Relaxed surfaces of CuHg2InS4 (Pmn21)

Miller indices refer to the conventional cell with roughly a = 8.1 Å, b = 7.1 Å, c = 6.7 Å. A slab's termination, or an adsorbate's site, needn't be the most stable one. Unless it was free, the lattice is the bulk crystal's, which may come from another functional.

A (210) slab with H added as an adsorbate (6 Cu, 1 H, 12 Hg, 6 In and 24 S atoms), relaxed in r2SCAN with the first 24 atoms held:
49
Lattice="6.6476 0 0 0 16.238 0 0 0 22.7657" pbc="T T F"
S 2.505 1.16 5.922
S 2.672 4.737 5.88
S 2.317 9.216 5.876
S 2.628 13.011 5.911
Hg 0.4 5.085 6.62
Hg 3.138 7.024 6.588
Cu 0.288 9.011 6.739
Hg 0.291 13.107 6.679
In 0.3 1.072 6.834
Hg 3.228 15.236 6.935
Cu 3.277 2.956 7.137
S 5.827 10.914 7.176
In 3.319 10.993 7.224
S 5.575 3.015 7.271
S 5.806 7.167 7.269
S 5.812 15.21 7.424
S 2.491 2.943 9.34
S 2.263 15.289 9.446
S 2.455 7.275 9.459
In 6.635 7.152 9.639
S 2.594 11.005 9.62
Cu 6.609 15.327 9.622
Hg 0.004 11.075 9.705
Hg 6.536 3.023 9.823
In 3.282 0.973 10.642
Hg 3.193 5.145 10.578
Cu 3.279 9.022 10.643
Hg 3.319 13.279 10.6
S 5.912 13.353 10.636
S 5.766 0.839 10.776
S 5.575 9.072 10.789
S 5.812 5.161 10.918
S 2.462 8.976 12.81
S 2.534 0.916 13.024
S 2.22 5.088 12.995
Cu 6.556 5.067 13.146
S 2.484 13.349 13.1
In 6.613 13.284 13.052
Hg 6.53 8.957 13.326
Hg 6.55 1.024 13.495
Hg 3.546 11.058 13.536
Cu 3.597 15.252 13.519
Hg 3.684 3.178 13.659
S 5.727 6.838 14.296
In 3.263 7.035 14.299
S 5.888 11.247 14.287
S 5.637 15.117 14.347
S 5.978 3.251 14.379
H 2.505 7.171 15.834

A (210) slab with H added as an adsorbate (6 Cu, 1 H, 12 Hg, 6 In and 24 S atoms), relaxed in r2SCAN with the first 24 atoms held:
49
Lattice="6.6476 0 0 0 16.238 0 0 0 22.7657" pbc="T T F"
S 2.505 1.16 5.922
S 2.672 4.737 5.88
S 2.317 9.216 5.876
S 2.628 13.011 5.911
Hg 0.4 5.085 6.62
Hg 3.138 7.024 6.588
Cu 0.288 9.011 6.739
Hg 0.291 13.107 6.679
In 0.3 1.072 6.834
Hg 3.228 15.236 6.935
Cu 3.277 2.956 7.137
S 5.827 10.914 7.176
In 3.319 10.993 7.224
S 5.575 3.015 7.271
S 5.806 7.167 7.269
S 5.812 15.21 7.424
S 2.491 2.943 9.34
S 2.263 15.289 9.446
S 2.455 7.275 9.459
In 6.635 7.152 9.639
S 2.594 11.005 9.62
Cu 6.609 15.327 9.622
Hg 0.004 11.075 9.705
Hg 6.536 3.023 9.823
Hg 3.213 5.107 10.428
In 3.275 0.956 10.626
Hg 3.331 13.269 10.581
Cu 3.274 9.034 10.653
S 5.917 13.352 10.717
S 5.761 0.834 10.787
S 5.577 9.054 10.842
S 5.802 5.176 10.944
S 2.475 9.222 12.838
S 2.563 0.848 13.046
S 2.209 5.248 13.015
Cu 6.569 5.351 13.128
In 6.596 13.277 13.137
S 2.457 13.423 13.106
Hg 6.634 0.703 13.304
Hg 6.587 9.084 13.303
In 3.641 7.167 13.461
Hg 3.446 3.159 13.606
Cu 3.634 15.238 13.622
Hg 3.619 11.287 13.699
S 6.027 3.232 13.958
S 5.796 6.983 14.484
S 5.955 11.268 14.461
S 5.63 15.074 14.534
H 6.037 3.211 15.304

A (210) slab (6 Cu, 12 Hg, 6 In and 24 S atoms), relaxed in r2SCAN with the first 24 atoms held:
48
Lattice="6.6476 0 0 0 16.238 0 0 0 22.7657" pbc="T T F"
S 2.505 1.16 5.922
S 2.672 4.737 5.88
S 2.317 9.216 5.876
S 2.628 13.011 5.911
Hg 0.4 5.085 6.62
Hg 3.138 7.024 6.588
Cu 0.288 9.011 6.739
Hg 0.291 13.107 6.679
In 0.3 1.072 6.834
Hg 3.228 15.236 6.935
Cu 3.277 2.956 7.137
S 5.827 10.914 7.176
In 3.319 10.993 7.224
S 5.575 3.015 7.271
S 5.806 7.167 7.269
S 5.812 15.21 7.424
S 2.491 2.943 9.34
S 2.263 15.289 9.446
S 2.455 7.275 9.459
In 6.635 7.152 9.639
S 2.594 11.005 9.62
Cu 6.609 15.327 9.622
Hg 0.004 11.075 9.705
Hg 6.536 3.023 9.823
Hg 3.212 5.097 10.444
In 3.313 0.965 10.627
Cu 3.284 9.034 10.637
Hg 3.328 13.282 10.562
S 5.918 13.351 10.647
S 5.782 0.844 10.809
S 5.586 9.068 10.818
S 5.813 5.176 10.928
S 2.488 9.145 12.841
S 2.485 0.945 12.996
S 2.249 5.097 12.995
In 6.639 13.354 13.045
Cu 6.601 5.164 13.137
S 2.5 13.433 13.088
Hg 6.551 9.111 13.325
In 3.616 7.043 13.437
Cu 3.613 15.335 13.52
Hg 3.728 3.027 13.643
Hg 3.618 11.245 13.594
Hg 6.464 1.086 13.673
S 5.82 6.957 14.348
S 5.999 3.374 14.384
S 5.956 11.336 14.36
S 5.64 15.135 14.389

A (210) slab with H added as an adsorbate (6 Cu, 1 H, 12 Hg, 6 In and 24 S atoms, net moment 1 μB), relaxed in HSE06+D4 with the first 24 atoms held:
49
Lattice="6.6476 0 0 0 16.238 0 0 0 22.7657" pbc="T T F"
S 2.505 1.16 5.922
S 2.672 4.737 5.88
S 2.317 9.216 5.876
S 2.628 13.011 5.911
Hg 0.4 5.085 6.62
Hg 3.138 7.024 6.588
Cu 0.288 9.011 6.739
Hg 0.291 13.107 6.679
In 0.3 1.072 6.834
Hg 3.228 15.236 6.935
Cu 3.277 2.956 7.137
S 5.827 10.914 7.176
In 3.319 10.993 7.224
S 5.575 3.015 7.271
S 5.806 7.167 7.269
S 5.812 15.21 7.424
S 2.491 2.943 9.34
S 2.263 15.289 9.446
S 2.455 7.275 9.459
In 6.635 7.152 9.639
S 2.594 11.005 9.62
Cu 6.609 15.327 9.622
Hg 0.004 11.075 9.705
Hg 6.536 3.023 9.823
Hg 3.114 5.141 10.493
Hg 3.304 13.268 10.54
In 3.275 0.967 10.591
S 5.872 13.316 10.609
Cu 3.273 9.03 10.661
S 5.591 9.066 10.747
S 5.742 0.873 10.761
S 5.765 5.17 10.839
S 2.441 8.902 12.84
S 2.26 4.976 12.922
S 2.514 0.878 12.956
Cu 6.51 4.951 13.022
In 6.569 13.22 13.001
S 2.425 13.258 13.011
Hg 6.528 8.898 13.181
Hg 6.567 0.971 13.372
Hg 3.479 11.034 13.481
Cu 3.57 15.162 13.461
Hg 3.67 3.019 13.608
S 5.696 6.742 14.156
In 3.225 6.932 14.22
S 5.839 11.151 14.172
S 5.65 15.094 14.26
S 5.95 3.201 14.36
H 2.566 6.998 15.802

A (210) slab (6 Cu, 12 Hg, 6 In and 24 S atoms), relaxed in HSE06+D4 with the first 24 atoms held:
48
Lattice="6.6476 0 0 0 16.238 0 0 0 22.7657" pbc="T T F"
S 2.505 1.16 5.922
S 2.672 4.737 5.88
S 2.317 9.216 5.876
S 2.628 13.011 5.911
Hg 0.4 5.085 6.62
Hg 3.138 7.024 6.588
Cu 0.288 9.011 6.739
Hg 0.291 13.107 6.679
In 0.3 1.072 6.834
Hg 3.228 15.236 6.935
Cu 3.277 2.956 7.137
S 5.827 10.914 7.176
In 3.319 10.993 7.224
S 5.575 3.015 7.271
S 5.806 7.167 7.269
S 5.812 15.21 7.424
S 2.491 2.943 9.34
S 2.263 15.289 9.446
S 2.455 7.275 9.459
In 6.635 7.152 9.639
S 2.594 11.005 9.62
Cu 6.609 15.327 9.622
Hg 0.004 11.075 9.705
Hg 6.536 3.023 9.823
Hg 3.206 5.101 10.377
Hg 3.317 13.275 10.504
In 3.305 0.967 10.588
Cu 3.302 9.033 10.642
S 5.887 13.317 10.605
S 5.757 0.869 10.771
S 5.785 5.171 10.846
S 5.621 9.07 10.791
S 2.484 0.963 12.93
S 2.282 5.086 12.912
S 2.482 9.116 12.855
In 6.633 13.335 12.974
S 2.478 13.383 12.996
Cu 6.593 5.149 13.05
Hg 6.562 9.097 13.257
In 3.619 7.024 13.395
Hg 6.496 1.066 13.522
Hg 3.605 11.234 13.516
Cu 3.605 15.315 13.458
Hg 3.719 3.037 13.57
S 5.934 11.313 14.25
S 5.985 3.317 14.287
S 5.814 6.968 14.278
S 5.672 15.131 14.283

A (210) slab with H added as an adsorbate (6 Cu, 1 H, 12 Hg, 6 In and 24 S atoms), relaxed in HSE06+D4 with the first 24 atoms held:
49
Lattice="6.6476 0 0 0 16.238 0 0 0 22.7657" pbc="T T F"
S 2.505 1.16 5.922
S 2.672 4.737 5.88
S 2.317 9.216 5.876
S 2.628 13.011 5.911
Hg 0.4 5.085 6.62
Hg 3.138 7.024 6.588
Cu 0.288 9.011 6.739
Hg 0.291 13.107 6.679
In 0.3 1.072 6.834
Hg 3.228 15.236 6.935
Cu 3.277 2.956 7.137
S 5.827 10.914 7.176
In 3.319 10.993 7.224
S 5.575 3.015 7.271
S 5.806 7.167 7.269
S 5.812 15.21 7.424
S 2.491 2.943 9.34
S 2.263 15.289 9.446
S 2.455 7.275 9.459
In 6.635 7.152 9.639
S 2.594 11.005 9.62
Cu 6.609 15.327 9.622
Hg 0.004 11.075 9.705
Hg 6.536 3.023 9.823
Hg 3.242 5.111 10.304
Hg 3.328 13.264 10.513
In 3.277 0.955 10.572
Cu 3.295 9.032 10.653
S 5.893 13.32 10.672
S 5.743 0.864 10.75
S 5.612 9.056 10.819
S 5.784 5.169 10.875
S 2.253 5.216 12.916
S 2.477 9.196 12.857
S 2.559 0.891 12.972
S 2.452 13.39 13.011
Cu 6.591 5.34 13.055
In 6.608 13.261 13.056
Hg 0.007 0.7 13.195
Hg 6.605 9.072 13.238
In 3.662 7.139 13.37
Hg 3.47 3.16 13.483
Cu 3.638 15.235 13.547
Hg 3.614 11.285 13.603
S 5.994 3.196 13.876
S 5.94 11.255 14.339
S 5.8 6.998 14.402
S 5.681 15.076 14.419
H 5.994 3.175 15.219
